Relaxed structures from a DFT study of the aqueous equilibrium [Si(OH)4] + C6H5NO2 ⇌ [Si(C6H4NO2)(OH)3] + H2O; ligand, in any protonation state: picolinate

They can include metastable forms and fragments. Learned potentials proposed many of the starting structures.

A dissolved species (6 C, 7 H, 1 N, 5 O and 1 Si atoms, singlet), relaxed in B3LYP-D4 in a continuum of water:
20
pbc="F F F"
Si 1.637 -0.343 -0.708
N -0.045 0.235 0.236
C -0.133 1.052 1.289
C -1.374 1.353 1.855
C -2.529 0.79 1.309
C -2.422 -0.064 0.207
C -1.152 -0.31 -0.294
C -0.82 -1.188 -1.455
O 0.483 -1.216 -1.687
O -1.634 -1.804 -2.114
H 0.798 1.465 1.68
H -1.423 2.023 2.714
H -3.508 1.014 1.738
H -3.294 -0.528 -0.255
O 1.884 1.275 -0.973
O 2.034 -1.057 0.74
O 2.946 -0.856 -1.654
H 2.664 1.469 -1.515
H 2.891 -1.509 0.735
H 2.998 -1.802 -1.846

A dissolved species (6 C, 7 H, 1 N, 5 O and 1 Si atoms, singlet), relaxed in B3LYP-D4 in a continuum of water:
20
pbc="F F F"
Si 0.625 -1.589 -0.585
N 0.066 0.163 0.241
C 0.522 0.702 1.376
C 0.037 1.931 1.826
C -0.935 2.598 1.078
C -1.403 2.024 -0.108
C -0.868 0.799 -0.483
C -1.227 0.02 -1.704
O -0.543 -1.11 -1.781
O -2.045 0.367 -2.534
H 1.28 0.141 1.925
H 0.422 2.353 2.755
H -1.326 3.561 1.414
H -2.161 2.504 -0.728
O 0.908 -3 -1.485
O 2.143 -0.913 -0.638
O 0.075 -2.265 0.832
H 1.569 -3.608 -1.124
H 0.061 -3.234 0.836
H 2.801 -1.442 -1.113

A dissolved species with 12 outer waters (6 C, 31 H, 1 N, 17 O and 1 Si atoms, singlet), relaxed in B3LYP-D4 in a continuum of water:
56
pbc="F F F"
Si -0.227 0.005 0.239
N -1.487 0.899 1.557
C -1.151 1.537 2.681
C -2.128 2.127 3.485
C -3.469 2.043 3.103
C -3.807 1.369 1.925
C -2.772 0.813 1.186
C -2.912 0.051 -0.087
O -1.744 -0.334 -0.562
O -3.974 -0.198 -0.631
H -0.09 1.576 2.934
H -1.832 2.644 4.398
H -4.247 2.5 3.718
H -4.838 1.274 1.585
O 0.451 1.499 0.097
O 0.145 -1.009 1.498
O 0.657 -0.74 -1.004
H 1.163 1.659 -0.58
H 0.855 -1.683 1.345
H 0.474 -1.708 -1.122
O -2.081 -2.419 2.317
H -1.248 -1.919 2.152
H -1.921 -2.922 3.13
O 0.35 -3.444 -1.051
H -0.535 -3.652 -0.669
H 0.969 -3.499 -0.295
O -2.152 -3.908 0.032
H -2.35 -4.832 0.246
H -2.171 -3.423 0.897
O 3.885 -1.271 -3.366
H 3.818 -1.254 -2.379
H 4.683 -0.761 -3.572
O 2.285 2.245 -1.715
H 1.886 3.127 -1.913
H 2.065 1.642 -2.468
O -0.906 3.856 -0.145
H -0.889 4.328 0.701
H -0.461 2.993 0.035
O 2.13 -2.848 1.069
H 2.606 -3.236 1.819
H 2.784 -2.299 0.572
O 0.961 4.635 -2.027
H 1.456 5.41 -1.72
H 0.276 4.473 -1.332
O 3.363 -1.122 -0.66
H 2.413 -0.897 -0.815
H 3.766 -0.274 -0.355
O -3.825 -2.784 -1.923
H -3.92 -1.863 -1.613
H -3.256 -3.2 -1.239
O 4.295 1.407 -0.059
H 3.604 1.816 -0.633
H 4.078 1.694 0.841
O 1.522 0.263 -3.442
H 1.106 -0.124 -2.636
H 2.349 -0.258 -3.548
